Relaxed surfaces of Si19Hf18 (Pmma)

Miller indices refer to the conventional cell with roughly a = 3.7 Å, b = 3.7 Å, c = 91.2 Å. A slab's termination, or an adsorbate's site, needn't be the most stable one. Unless it was free, the lattice is the bulk crystal's, which may come from another functional.

A (001) slab (36 Hf and 38 Si atoms), relaxed in r2SCAN:
74
Lattice="3.6835 0 0 0 3.7311 0 0 0 104.9183" pbc="T T F"
Si 0 2.798 7.545
Si 1.842 2.798 9.05
Hf 0 0.933 9.751
Hf 1.842 2.798 11.814
Si 0 0.933 12.455
Si 0 2.798 14.008
Hf 1.842 0.933 14.691
Hf 0 2.798 16.718
Si 1.842 0.933 17.381
Si 1.842 2.798 18.922
Hf 0 0.933 19.59
Hf 1.842 2.798 21.624
Si 0 0.933 22.286
Si 0 2.798 23.825
Hf 1.842 0.933 24.49
Hf 0 2.798 26.525
Si 1.842 0.933 27.188
Si 1.842 2.798 28.727
Hf 0 0.933 29.391
Hf 1.842 2.798 31.425
Si 0 0.933 32.089
Si 0 2.798 33.627
Hf 1.842 0.933 34.291
Hf 0 2.798 36.325
Si 1.842 0.933 36.989
Si 1.842 2.798 38.528
Hf 0 0.933 39.191
Hf 1.842 2.798 41.226
Si 0 0.933 41.889
Si 0 2.798 43.428
Hf 1.842 0.933 44.091
Hf 0 2.798 46.126
Si 1.842 0.933 46.789
Si 1.842 2.798 48.329
Hf 0 0.933 48.992
Hf 1.842 2.798 51.026
Si 0 0.933 51.689
Si 0 2.798 53.229
Hf 1.842 0.933 53.892
Hf 0 2.798 55.927
Si 1.842 0.933 56.59
Si 1.842 2.798 58.129
Hf 0 0.933 58.792
Hf 1.842 2.798 60.827
Si 0 0.933 61.49
Si 0 2.798 63.03
Hf 1.842 0.933 63.693
Hf 0 2.798 65.727
Si 1.842 0.933 66.39
Si 1.842 2.798 67.93
Hf 0 0.933 68.593
Hf 1.842 2.798 70.628
Si 0 0.933 71.291
Si 0 2.798 72.83
Hf 1.842 0.933 73.493
Hf 0 2.798 75.528
Si 1.842 0.933 76.191
Si 1.842 2.798 77.73
Hf 0 0.933 78.394
Hf 1.842 2.798 80.428
Si 0 0.933 81.093
Si 0 2.798 82.632
Hf 1.842 0.933 83.294
Hf 0 2.798 85.329
Si 1.842 0.933 85.996
Si 1.842 2.798 87.537
Hf 0 0.933 88.2
Hf 1.842 2.798 90.227
Si 0 0.933 90.91
Si 0 2.798 92.463
Hf 1.842 0.933 93.104
Hf 0 2.798 95.168
Si 1.842 0.933 95.868
Si 0 0.933 97.373

A (101) slab (108 Hf and 114 Si atoms), relaxed in r2SCAN with the first 92 atoms held:
222
Lattice="3.6835 0 0 0 91.484 0 0 0 27.7969" pbc="T T F"
Hf 0 32.445 11.644
Hf 0 78.626 11.626
Si 1.842 30.244 11.734
Si 0 75.931 11.736
Hf 1.842 27.548 11.844
Hf 1.842 73.73 11.826
Si 0 25.347 11.933
Si 1.842 71.034 11.936
Hf 0 22.651 12.043
Hf 0 68.833 12.025
Si 1.842 20.45 12.133
Si 0 66.137 12.136
Hf 1.842 17.754 12.243
Hf 1.842 63.936 12.225
Si 0 15.553 12.333
Si 1.842 61.24 12.335
Hf 0 12.858 12.443
Hf 0 59.039 12.425
Si 1.842 10.655 12.533
Si 0 56.343 12.535
Hf 1.842 7.963 12.643
Hf 1.842 54.142 12.625
Si 0 5.764 12.733
Si 1.842 51.446 12.735
Hf 0 3.112 12.841
Hf 0 49.245 12.825
Si 0 46.549 12.935
Hf 1.842 44.348 13.025
Si 0 90.778 12.997
Si 1.842 41.652 13.135
Si 1.842 89.267 13.058
Hf 0 39.451 13.225
Hf 1.842 86.495 13.172
Si 0 36.755 13.335
Si 0 84.272 13.262
Hf 1.842 34.554 13.425
Hf 0 81.571 13.373
Si 1.842 31.858 13.535
Si 1.842 79.368 13.463
Hf 0 29.657 13.625
Hf 1.842 76.671 13.573
Si 0 26.962 13.735
Si 0 74.469 13.663
Hf 1.842 24.76 13.824
Hf 0 71.773 13.773
Si 1.842 22.064 13.934
Si 1.842 69.572 13.862
Hf 0 19.863 14.024
Hf 1.842 66.876 13.972
Si 0 17.167 14.134
Si 0 64.675 14.062
Hf 1.842 14.965 14.224
Hf 0 61.979 14.172
Si 1.842 12.268 14.334
Si 1.842 59.778 14.262
Hf 0 10.066 14.424
Hf 1.842 57.082 14.372
Si 0 7.365 14.534
Si 0 54.881 14.462
Hf 1.842 5.141 14.625
Hf 0 52.185 14.572
Si 1.842 2.369 14.738
Si 1.842 49.984 14.662
Si 0 0.858 14.8
Hf 1.842 47.288 14.772
Si 0 45.087 14.862
Hf 0 42.391 14.972
Hf 0 88.524 14.956
Si 1.842 40.19 15.062
Si 0 85.872 15.064
Hf 1.842 37.494 15.172
Hf 1.842 83.673 15.154
Si 0 35.293 15.262
Si 1.842 80.981 15.264
Hf 0 32.597 15.372
Hf 0 78.778 15.354
Si 1.842 30.396 15.461
Si 0 76.083 15.464
Hf 1.842 27.7 15.572
Hf 1.842 73.882 15.554
Si 0 25.499 15.661
Si 1.842 71.186 15.664
Hf 0 22.803 15.771
Hf 0 68.985 15.753
Si 1.842 20.602 15.861
Si 0 66.29 15.863
Hf 1.842 17.906 15.971
Hf 1.842 64.088 15.953
Si 0 15.705 16.061
Si 1.842 61.393 16.063
Hf 0 13.01 16.171
Hf 0 59.191 16.153
Si 0 85.411 7.542
Si 1.842 80.512 7.712
Hf 0 88.199 7.838
Si 0 75.624 7.912
Hf 1.842 83.36 7.875
Si 1.842 70.73 8.114
Hf 0 78.464 8.059
Si 0 65.834 8.313
Hf 1.842 73.575 8.259
Si 1.842 60.938 8.513
Hf 0 68.68 8.459
Si 0 56.041 8.713
Hf 1.842 63.784 8.66
Si 1.842 51.145 8.913
Hf 0 58.887 8.859
Si 0 46.248 9.113
Hf 1.842 53.99 9.059
Si 0 90.599 9.088
Si 1.842 41.352 9.312
Hf 0 49.094 9.259
Hf 1.842 86.31 9.425
Si 0 36.457 9.513
Hf 1.842 44.197 9.459
Si 1.842 89.094 9.471
Hf 0 81.382 9.602
Si 0 84.1 9.56
Si 1.842 31.578 9.725
Hf 0 39.301 9.658
Hf 1.842 76.491 9.804
Si 1.842 79.211 9.753
Si 0 26.683 9.924
Hf 1.842 34.406 9.867
Hf 0 71.597 10.004
Si 0 74.318 9.954
Si 1.842 21.786 10.124
Hf 0 29.514 10.056
Hf 1.842 66.702 10.204
Si 1.842 69.424 10.154
Si 0 16.889 10.323
Hf 1.842 24.618 10.255
Hf 0 61.806 10.404
Si 0 64.528 10.354
Si 1.842 11.99 10.525
Hf 0 19.721 10.455
Hf 1.842 56.909 10.604
Si 1.842 59.631 10.554
Si 0 7.069 10.731
Hf 1.842 14.824 10.655
Si 1.842 2.227 10.839
Hf 0 52.012 10.804
Si 0 54.736 10.754
Hf 0 9.917 10.855
Si 0 0.701 10.972
Hf 1.842 47.115 11.003
Si 1.842 49.839 10.953
Hf 1.842 4.952 11.06
Hf 0 42.219 11.203
Si 0 44.942 11.153
Si 0 85.726 11.337
Hf 0 88.412 11.25
Hf 1.842 37.324 11.404
Si 1.842 40.046 11.353
Hf 1.842 83.525 11.42
Si 1.842 80.827 11.528
Si 0 35.156 11.555
Si 0 56.48 16.242
Si 1.842 10.809 16.269
Hf 1.842 8.112 16.377
Si 1.842 51.59 16.444
Hf 1.842 54.312 16.392
Hf 0 3.224 16.547
Si 0 5.91 16.46
Si 0 46.695 16.644
Hf 0 49.418 16.594
Hf 1.842 86.684 16.737
Si 1.842 41.798 16.843
Hf 1.842 44.521 16.794
Si 0 90.935 16.825
Hf 0 81.719 16.942
Si 0 36.901 17.043
Hf 0 39.624 16.993
Si 1.842 89.409 16.957
Hf 1.842 76.812 17.142
Si 0 84.567 17.066
Si 1.842 32.005 17.243
Hf 1.842 34.727 17.193
Hf 0 71.915 17.342
Si 1.842 79.647 17.272
Si 0 27.108 17.443
Hf 0 29.83 17.393
Hf 1.842 67.018 17.541
Si 0 74.747 17.474
Si 1.842 22.212 17.643
Hf 1.842 24.934 17.593
Hf 0 62.122 17.741
Si 1.842 69.85 17.673
Si 0 17.318 17.842
Hf 0 20.039 17.793
Hf 1.842 57.23 17.93
Si 0 64.954 17.873
Si 1.842 12.425 18.044
Hf 1.842 15.145 17.993
Hf 0 52.335 18.139
Si 1.842 60.058 18.071
Si 0 7.536 18.236
Hf 0 10.254 18.195
Si 1.842 2.543 18.326
Hf 1.842 47.439 18.338
Si 0 55.179 18.284
Hf 1.842 5.326 18.372
Hf 0 42.543 18.538
Si 1.842 50.284 18.484
Si 0 1.037 18.709
Hf 1.842 37.646 18.738
Si 0 45.388 18.684
Hf 0 32.749 18.937
Si 1.842 40.491 18.884
Hf 1.842 27.852 19.137
Si 0 35.595 19.084
Hf 0 22.956 19.337
Si 1.842 30.698 19.284
Hf 1.842 18.061 19.537
Si 0 25.802 19.483
Hf 0 13.172 19.738
Si 1.842 20.906 19.683
Hf 1.842 8.276 19.922
Si 0 16.012 19.885
Hf 0 3.437 19.959
Si 1.842 11.124 20.085
Si 0 6.225 20.255

A (102) slab (108 Hf and 114 Si atoms), relaxed in r2SCAN with the first 84 atoms held:
222
Lattice="3.6835 0 0 0 91.712 0 0 0 26.2863" pbc="T T F"
Si 0 36.474 11.089
Si 1.842 59.515 11.08
Hf 0 12.561 11.169
Si 1.842 80.742 11.219
Si 1.842 10.363 11.349
Hf 1.842 34.279 11.268
Hf 1.842 56.826 11.299
Hf 0 78.544 11.398
Si 1.842 31.589 11.488
Si 0 54.631 11.479
Hf 1.842 7.677 11.568
Si 0 75.856 11.618
Si 0 5.484 11.747
Hf 0 29.394 11.667
Hf 0 51.942 11.698
Hf 1.842 73.66 11.797
Si 0 26.705 11.887
Si 1.842 49.746 11.877
Hf 0 2.839 11.963
Si 1.842 70.972 12.016
Hf 1.842 24.509 12.066
Hf 1.842 47.057 12.097
Hf 0 68.776 12.196
Si 1.842 21.82 12.285
Si 0 44.861 12.276
Si 0 90.742 12.274
Si 0 66.087 12.415
Si 1.842 89.235 12.397
Hf 0 19.624 12.465
Hf 0 42.172 12.496
Hf 1.842 63.891 12.594
Hf 1.842 86.47 12.623
Si 0 16.935 12.684
Si 1.842 39.976 12.675
Si 1.842 61.202 12.814
Si 0 84.252 12.804
Hf 1.842 14.738 12.863
Hf 1.842 37.287 12.894
Hf 0 59.006 12.993
Hf 0 81.558 13.024
Si 1.842 12.048 13.083
Si 0 35.091 13.074
Si 0 56.317 13.213
Si 1.842 79.36 13.203
Hf 0 9.851 13.262
Hf 0 32.402 13.293
Hf 1.842 54.121 13.392
Hf 1.842 76.67 13.423
Si 0 7.157 13.482
Si 1.842 30.206 13.472
Si 1.842 51.432 13.611
Si 0 74.474 13.602
Hf 1.842 4.939 13.663
Hf 1.842 27.517 13.692
Hf 0 49.236 13.791
Hf 0 71.784 13.822
Si 1.842 2.173 13.889
Si 0 25.321 13.871
Si 0 0.666 14.012
Si 0 46.547 14.01
Si 1.842 69.589 14.001
Hf 0 22.633 14.091
Hf 1.842 44.351 14.189
Hf 1.842 66.899 14.22
Si 1.842 20.437 14.27
Hf 0 88.569 14.323
Si 1.842 41.662 14.409
Si 0 64.704 14.4
Hf 1.842 17.748 14.489
Si 0 85.924 14.539
Hf 0 39.467 14.588
Hf 0 62.015 14.619
Si 0 15.552 14.669
Hf 1.842 83.731 14.718
Si 0 36.778 14.808
Si 1.842 59.819 14.798
Hf 0 12.864 14.888
Si 1.842 81.045 14.937
Hf 1.842 34.582 14.987
Hf 1.842 57.13 15.018
Si 1.842 10.667 15.068
Hf 0 78.848 15.117
Si 1.842 31.893 15.206
Si 0 54.934 15.197
Si 1.842 80.179 7.49
Si 0 54.408 7.666
Hf 1.842 56.51 7.748
Si 1.842 31.022 7.76
Si 0 75.375 7.811
Hf 0 78.2 7.857
Si 0 5.22 7.959
Hf 1.842 7.333 8.025
Si 1.842 49.56 8.049
Si 0 26.22 8.079
Hf 0 29.043 8.126
Hf 0 51.639 8.135
Si 1.842 70.507 8.211
Hf 1.842 73.345 8.237
Si 0 90.373 8.321
Si 0 44.683 8.445
Hf 0 2.539 8.512
Si 1.842 21.354 8.479
Hf 1.842 24.191 8.506
Hf 1.842 46.759 8.537
Si 1.842 88.909 8.541
Si 0 65.633 8.606
Hf 0 68.475 8.639
Si 1.842 39.804 8.84
Si 0 16.483 8.876
Hf 0 19.323 8.907
Hf 0 41.881 8.935
Si 1.842 60.815 9.012
Hf 1.842 63.593 9.027
Si 0 84.117 8.975
Hf 1.842 86.216 9.059
Si 1.842 11.669 9.287
Hf 1.842 14.443 9.3
Si 0 34.917 9.25
Hf 1.842 36.99 9.326
Hf 0 58.661 9.299
Hf 0 81.191 9.269
Hf 0 32.029 9.543
Si 0 55.968 9.512
Si 1.842 79.004 9.53
Hf 0 9.513 9.562
Hf 1.842 53.804 9.66
Hf 1.842 76.305 9.678
Si 0 6.818 9.787
Si 1.842 29.848 9.799
Hf 1.842 4.59 9.944
Hf 1.842 27.149 9.946
Si 1.842 51.106 9.911
Si 0 74.158 9.904
Hf 0 48.94 10.033
Hf 0 71.446 10.067
Si 0 0.215 10.178
Si 1.842 1.777 10.244
Si 0 25.004 10.173
Hf 0 22.293 10.335
Si 0 46.235 10.311
Si 1.842 69.287 10.302
Hf 1.842 44.061 10.43
Hf 1.842 66.572 10.464
Hf 0 88.329 10.542
Si 1.842 20.135 10.571
Hf 1.842 17.42 10.734
Si 1.842 41.352 10.71
Si 0 64.408 10.698
Hf 0 39.177 10.825
Si 0 85.623 10.844
Hf 0 61.703 10.882
Si 0 15.259 10.968
Hf 1.842 83.461 10.966
Hf 1.842 7.948 15.32
Si 0 76.149 15.319
Si 0 5.785 15.443
Hf 0 29.705 15.404
Hf 0 52.231 15.461
Si 0 27.001 15.589
Si 1.842 50.056 15.576
Hf 1.842 73.988 15.552
Hf 0 3.079 15.744
Si 1.842 71.273 15.715
Hf 1.842 24.837 15.822
Hf 1.842 47.348 15.856
Si 1.842 22.121 15.984
Si 0 45.173 15.975
Hf 0 69.115 15.951
Si 1.842 89.631 16.042
Si 0 66.404 16.113
Si 0 91.194 16.108
Hf 0 19.962 16.22
Hf 0 42.468 16.254
Hf 1.842 64.259 16.34
Hf 1.842 86.818 16.343
Si 0 17.251 16.382
Si 1.842 40.303 16.375
Si 1.842 61.561 16.487
Si 0 84.591 16.499
Hf 1.842 15.104 16.609
Hf 1.842 37.604 16.626
Hf 0 59.379 16.743
Hf 0 81.895 16.724
Si 1.842 12.404 16.756
Si 0 35.44 16.774
Hf 0 10.217 17.017
Hf 0 32.748 16.987
Hf 1.842 54.418 16.96
Si 0 56.492 17.036
Hf 1.842 76.965 16.986
Si 1.842 79.74 16.999
Hf 1.842 5.193 17.227
Si 0 7.292 17.311
Hf 1.842 27.815 17.26
Si 1.842 30.594 17.275
Hf 0 49.528 17.351
Si 1.842 51.604 17.446
Hf 0 72.085 17.379
Si 0 74.926 17.41
Hf 0 22.933 17.647
Si 1.842 2.499 17.745
Si 0 25.775 17.68
Hf 1.842 44.649 17.749
Si 0 46.725 17.841
Hf 1.842 67.217 17.78
Si 1.842 70.054 17.807
Hf 0 88.869 17.774
Si 0 1.036 17.965
Hf 1.842 18.064 18.049
Si 1.842 20.901 18.076
Hf 0 39.769 18.151
Si 1.842 41.849 18.238
Hf 0 62.365 18.161
Si 0 65.189 18.207
Hf 1.842 84.076 18.262
Si 0 86.189 18.327
Hf 0 13.208 18.429
Si 0 16.034 18.476
Hf 1.842 34.898 18.538
Si 1.842 60.386 18.526
Si 0 37 18.621
Si 1.842 11.23 18.796

A (102) slab (108 Hf and 114 Si atoms), relaxed in r2SCAN with the first 84 atoms held:
222
Lattice="3.6835 0 0 0 91.712 0 0 0 26.3847" pbc="T T F"
Si 0 36.778 11.138
Si 1.842 59.819 11.129
Hf 0 12.864 11.219
Hf 1.842 34.582 11.317
Hf 1.842 57.13 11.349
Si 1.842 81.045 11.268
Si 1.842 10.667 11.398
Hf 0 78.848 11.447
Si 1.842 31.893 11.537
Si 0 54.934 11.528
Hf 1.842 7.981 11.617
Hf 0 29.697 11.716
Hf 0 52.245 11.747
Si 0 76.16 11.667
Si 0 5.788 11.796
Hf 1.842 73.964 11.846
Si 0 27.008 11.936
Si 1.842 50.05 11.927
Hf 0 3.143 12.012
Hf 1.842 24.813 12.115
Hf 1.842 47.361 12.146
Si 1.842 71.275 12.065
Hf 0 69.079 12.245
Si 1.842 22.123 12.335
Si 0 45.165 12.325
Si 0 91.046 12.323
Si 1.842 89.539 12.446
Hf 0 19.928 12.514
Hf 0 42.476 12.545
Si 0 66.39 12.464
Hf 1.842 64.195 12.644
Si 0 17.238 12.733
Si 1.842 40.28 12.724
Hf 1.842 86.773 12.672
Hf 1.842 15.042 12.913
Hf 1.842 37.591 12.944
Si 1.842 61.506 12.863
Si 0 84.555 12.853
Hf 0 59.31 13.042
Si 1.842 12.352 13.132
Si 0 35.395 13.123
Hf 0 81.861 13.073
Hf 0 10.154 13.312
Hf 0 32.706 13.342
Si 0 56.621 13.262
Si 1.842 79.664 13.252
Hf 1.842 54.425 13.441
Si 0 7.46 13.532
Si 1.842 30.51 13.522
Hf 1.842 76.973 13.472
Hf 1.842 5.242 13.713
Hf 1.842 27.821 13.741
Si 1.842 51.736 13.661
Si 0 74.777 13.651
Hf 0 49.54 13.84
Si 1.842 2.477 13.938
Si 0 25.625 13.92
Hf 0 72.088 13.871
Si 0 0.97 14.061
Hf 0 22.936 14.14
Si 0 46.851 14.059
Si 1.842 69.892 14.05
Hf 1.842 44.655 14.239
Si 1.842 20.74 14.319
Hf 1.842 67.203 14.27
Si 0 65.007 14.449
Hf 0 88.873 14.372
Hf 1.842 18.052 14.539
Si 1.842 41.966 14.458
Hf 0 39.77 14.637
Si 0 86.228 14.588
Si 0 15.856 14.718
Hf 0 62.318 14.668
Si 1.842 60.123 14.848
Hf 1.842 84.034 14.767
Hf 0 13.168 14.937
Si 0 37.081 14.857
Hf 1.842 34.886 15.036
Si 1.842 81.349 14.987
Si 1.842 10.97 15.117
Hf 1.842 57.433 15.067
Si 0 55.238 15.246
Hf 0 79.151 15.166
Si 1.842 32.197 15.256
Si 1.842 10.441 7.589
Hf 0 12.541 7.664
Si 0 54.711 7.715
Si 1.842 31.328 7.809
Hf 1.842 56.813 7.797
Si 0 75.595 7.939
Si 0 5.567 7.992
Hf 1.842 7.663 8.067
Si 0 26.529 8.126
Si 1.842 49.863 8.098
Hf 0 29.349 8.174
Hf 0 51.943 8.184
Si 1.842 70.793 8.256
Hf 1.842 73.616 8.304
Si 0 90.686 8.379
Si 1.842 21.671 8.526
Si 0 44.987 8.495
Hf 0 2.85 8.555
Hf 1.842 24.502 8.554
Hf 1.842 47.063 8.586
Si 1.842 89.221 8.59
Si 0 65.931 8.656
Hf 0 68.765 8.685
Si 0 16.867 8.907
Hf 0 19.636 8.941
Si 1.842 40.108 8.889
Hf 0 42.184 8.984
Si 0 84.411 9.029
Si 1.842 61.116 9.061
Hf 1.842 63.893 9.076
Hf 1.842 86.528 9.11
Hf 1.842 14.699 9.199
Si 0 35.221 9.3
Hf 0 58.964 9.349
Si 1.842 12.006 9.432
Hf 1.842 37.294 9.376
Si 1.842 79.494 9.429
Hf 0 81.577 9.508
Hf 0 9.838 9.58
Hf 0 32.334 9.593
Si 0 56.271 9.562
Hf 1.842 54.107 9.709
Hf 1.842 76.603 9.723
Si 0 7.142 9.835
Si 1.842 30.153 9.848
Hf 1.842 4.92 9.969
Hf 1.842 27.454 9.996
Si 1.842 51.409 9.96
Si 0 74.42 9.978
Hf 0 49.244 10.082
Hf 0 71.721 10.125
Si 0 0.534 10.231
Si 0 25.311 10.221
Si 1.842 2.105 10.287
Hf 0 22.602 10.387
Si 0 46.538 10.36
Si 1.842 69.577 10.351
Hf 1.842 44.364 10.479
Hf 1.842 66.866 10.516
Si 1.842 20.445 10.616
Hf 0 88.632 10.59
Si 0 64.708 10.748
Hf 1.842 17.746 10.797
Si 1.842 41.656 10.759
Hf 0 39.481 10.874
Hf 0 62.005 10.932
Si 0 85.93 10.888
Si 0 15.579 10.96
Hf 1.842 83.747 11.012
Hf 1.842 8.268 15.373
Si 0 76.436 15.424
Si 0 6.085 15.497
Hf 0 30.01 15.453
Hf 0 52.535 15.51
Si 0 27.308 15.637
Si 1.842 50.36 15.626
Hf 1.842 74.269 15.587
Hf 0 3.384 15.795
Si 1.842 71.57 15.768
Hf 1.842 25.149 15.869
Hf 1.842 47.651 15.905
Si 1.842 22.439 16.033
Si 0 45.477 16.024
Hf 0 69.413 15.998
Si 1.842 89.911 16.098
Si 0 66.704 16.163
Si 0 91.481 16.154
Hf 0 20.295 16.259
Hf 0 42.772 16.303
Si 0 17.596 16.407
Si 1.842 40.607 16.424
Hf 1.842 64.561 16.389
Hf 1.842 87.095 16.416
Si 1.842 61.863 16.537
Si 0 84.873 16.55
Hf 1.842 15.413 16.661
Hf 1.842 37.908 16.676
Si 0 35.744 16.823
Hf 0 59.682 16.792
Hf 0 82.178 16.804
Hf 0 10.439 16.876
Si 1.842 12.522 16.955
Hf 0 33.052 17.036
Hf 1.842 54.722 17.009
Si 1.842 80.01 16.952
Si 0 56.795 17.085
Hf 1.842 77.316 17.185
Hf 1.842 5.487 17.275
Hf 1.842 28.122 17.309
Si 1.842 30.9 17.323
Si 0 7.605 17.356
Hf 0 49.831 17.4
Hf 0 72.38 17.444
Si 1.842 51.907 17.495
Si 0 75.149 17.477
Hf 0 23.251 17.7
Si 0 26.085 17.729
Si 1.842 2.794 17.795
Hf 1.842 44.953 17.799
Hf 1.842 67.514 17.83
Hf 0 89.166 17.829
Si 0 47.029 17.89
Si 1.842 70.344 17.859
Si 0 1.33 18.005
Hf 1.842 18.399 18.081
Si 1.842 21.222 18.128
Hf 0 40.073 18.201
Hf 0 62.666 18.211
Si 1.842 42.153 18.287
Si 0 65.487 18.258
Hf 1.842 84.352 18.317
Si 0 16.421 18.446
Si 0 86.449 18.393
Hf 1.842 35.203 18.587
Si 1.842 60.688 18.576
Si 0 37.304 18.67
Hf 0 79.475 18.721
Si 1.842 81.575 18.795

A (103) slab (108 Hf and 114 Si atoms), relaxed in r2SCAN with the first 138 atoms held:
222
Lattice="3.6835 0 0 0 92.0907 0 0 0 30.4422" pbc="T T F"
Si 1.842 19.484 11.812
Si 0 65.475 11.819
Hf 0 80.958 11.802
Si 1.842 49.126 11.941
Hf 1.842 33.646 11.957
Hf 1.842 16.806 12.14
Hf 1.842 63.288 12.087
Si 1.842 78.77 12.07
Si 1.842 1.219 12.169
Si 1.842 30.968 12.285
Hf 1.842 46.448 12.269
Si 0 14.619 12.408
Si 1.842 60.61 12.415
Hf 1.842 76.09 12.398
Si 0 91.81 12.353
Si 0 44.261 12.537
Hf 0 28.782 12.553
Hf 0 11.942 12.736
Hf 0 58.423 12.682
Si 0 73.903 12.666
Hf 0 88.016 12.818
Si 0 26.104 12.881
Hf 0 41.583 12.865
Si 1.842 9.754 13.004
Si 0 55.745 13.01
Hf 0 71.225 12.994
Hf 1.842 23.917 13.149
Si 1.842 39.396 13.133
Si 0 85.382 13.14
Hf 1.842 7.079 13.331
Hf 1.842 53.559 13.278
Si 1.842 69.038 13.262
Hf 1.842 83.198 13.408
Si 1.842 21.239 13.477
Hf 1.842 36.718 13.461
Si 0 4.895 13.599
Si 1.842 50.881 13.606
Hf 1.842 66.36 13.59
Hf 0 19.052 13.745
Si 0 34.531 13.729
Si 1.842 80.523 13.735
Hf 0 2.26 13.921
Hf 0 48.694 13.874
Si 0 64.173 13.858
Hf 0 78.335 14.003
Si 0 16.374 14.073
Hf 0 31.853 14.056
Si 0 46.016 14.202
Hf 0 61.495 14.186
Hf 1.842 14.187 14.34
Si 1.842 29.666 14.324
Si 0 75.657 14.331
Si 0 90.558 14.386
Hf 1.842 43.829 14.469
Si 1.842 59.308 14.453
Hf 1.842 73.471 14.599
Si 1.842 89.057 14.57
Si 1.842 11.507 14.668
Hf 1.842 26.988 14.652
Si 1.842 41.151 14.797
Hf 1.842 56.63 14.781
Hf 0 9.319 14.936
Si 0 24.802 14.92
Si 1.842 70.793 14.927
Hf 1.842 86.303 14.907
Si 0 54.444 15.049
Hf 0 38.964 15.065
Hf 0 22.124 15.248
Hf 0 68.606 15.194
Si 0 84.094 15.177
Si 0 6.636 15.265
Si 0 36.286 15.393
Hf 0 51.766 15.377
Hf 1.842 4.427 15.535
Si 1.842 19.937 15.516
Si 0 65.929 15.522
Hf 0 81.411 15.506
Si 1.842 49.579 15.645
Hf 1.842 34.1 15.661
Hf 1.842 17.259 15.844
Hf 1.842 63.742 15.79
Si 1.842 79.223 15.774
Si 1.842 1.673 15.873
Si 1.842 31.422 15.989
Hf 1.842 46.901 15.973
Si 0 0.172 16.056
Si 0 15.073 16.111
Si 1.842 61.064 16.118
Hf 1.842 76.544 16.102
Si 0 44.714 16.241
Hf 0 29.235 16.257
Hf 0 12.396 16.439
Hf 0 58.877 16.386
Si 0 74.356 16.37
Hf 0 88.47 16.521
Si 0 26.557 16.584
Hf 0 42.036 16.568
Si 1.842 10.207 16.707
Si 0 56.199 16.714
Hf 0 71.678 16.698
Si 1.842 39.85 16.836
Si 0 85.835 16.844
Hf 1.842 24.37 16.852
Hf 1.842 7.533 17.035
Hf 1.842 54.012 16.981
Si 1.842 69.491 16.965
Hf 1.842 83.651 17.111
Si 1.842 21.692 17.18
Hf 1.842 37.172 17.164
Si 0 5.348 17.302
Si 1.842 51.334 17.309
Hf 1.842 66.813 17.293
Hf 0 19.505 17.448
Si 0 34.985 17.432
Si 1.842 80.977 17.438
Hf 0 2.714 17.625
Hf 0 49.147 17.577
Si 0 64.626 17.561
Hf 0 78.788 17.706
Si 0 16.827 17.776
Hf 0 32.307 17.76
Si 0 46.469 17.905
Hf 0 61.948 17.889
Hf 1.842 14.64 18.044
Si 1.842 30.12 18.028
Si 0 76.111 18.034
Si 0 91.011 18.089
Hf 1.842 44.282 18.173
Si 1.842 59.762 18.157
Hf 1.842 73.924 18.302
Si 1.842 89.511 18.273
Si 1.842 11.961 18.372
Hf 1.842 27.442 18.356
Si 1.842 41.604 18.501
Hf 1.842 57.084 18.485
Hf 0 9.772 18.64
Si 0 25.255 18.623
Si 1.842 71.247 18.63
Si 0 83.281 7.689
Hf 1.842 85.413 7.726
Si 1.842 78.433 8.25
Hf 0 80.522 8.257
Si 0 73.575 8.845
Hf 1.842 75.653 8.852
Hf 0 87.535 9.173
Si 0 55.034 9.308
Si 1.842 68.711 9.44
Hf 0 70.792 9.447
Si 0 84.891 9.484
Hf 1.842 53.072 9.75
Hf 1.842 82.731 9.695
Si 1.842 50.255 9.808
Si 0 63.831 10.05
Hf 1.842 65.919 10.038
Si 1.842 80.049 10.05
Hf 0 48.241 10.323
Hf 0 77.889 10.257
Si 0 45.424 10.426
Si 1.842 29.298 10.53
Hf 0 31.401 10.504
Si 1.842 58.98 10.64
Hf 0 61.055 10.639
Si 0 75.197 10.646
Si 0 90.057 10.584
Hf 1.842 73.029 10.849
Hf 1.842 43.399 10.924
Si 1.842 88.583 10.93
Si 1.842 40.572 11.02
Si 0 24.44 11.122
Hf 1.842 26.539 11.099
Hf 1.842 56.109 11.051
Si 1.842 70.333 11.242
Hf 1.842 85.848 11.213
Si 0 53.94 11.392
Hf 0 68.164 11.445
Hf 0 38.539 11.505
Si 0 83.62 11.49
Si 0 35.773 11.615
Hf 0 51.252 11.647
Hf 0 21.63 11.702
Hf 0 69.101 18.741
Hf 0 39.478 18.795
Si 0 54.957 18.827
Hf 0 52.191 18.938
Si 0 7.111 18.952
Hf 0 22.566 18.997
Si 0 36.79 19.05
Hf 1.842 4.882 19.229
Si 1.842 20.397 19.201
Hf 1.842 64.192 19.343
Si 0 66.29 19.32
Hf 1.842 34.621 19.391
Si 1.842 50.158 19.422
Si 1.842 2.147 19.512
Hf 1.842 47.331 19.518
Hf 1.842 17.701 19.593
Si 0 15.533 19.796
Hf 0 29.675 19.803
Si 1.842 31.751 19.802
Si 0 0.673 19.858
Hf 0 59.329 19.938
Si 1.842 61.432 19.912
Si 0 45.306 20.016
Hf 0 42.489 20.119
Hf 0 12.842 20.185
Si 1.842 10.681 20.392
Hf 1.842 24.811 20.405
Si 0 26.899 20.392
Si 1.842 40.475 20.634
Hf 1.842 7.999 20.747
Hf 1.842 37.658 20.692
Si 0 5.839 20.958
Hf 0 19.938 20.995
Si 1.842 22.019 21.002
Si 0 35.696 21.134
Hf 0 3.195 21.269
Hf 1.842 15.077 21.59
Si 0 17.156 21.598
Hf 0 10.208 22.185
Si 1.842 12.297 22.192
Hf 1.842 5.317 22.716
Si 0 7.449 22.754
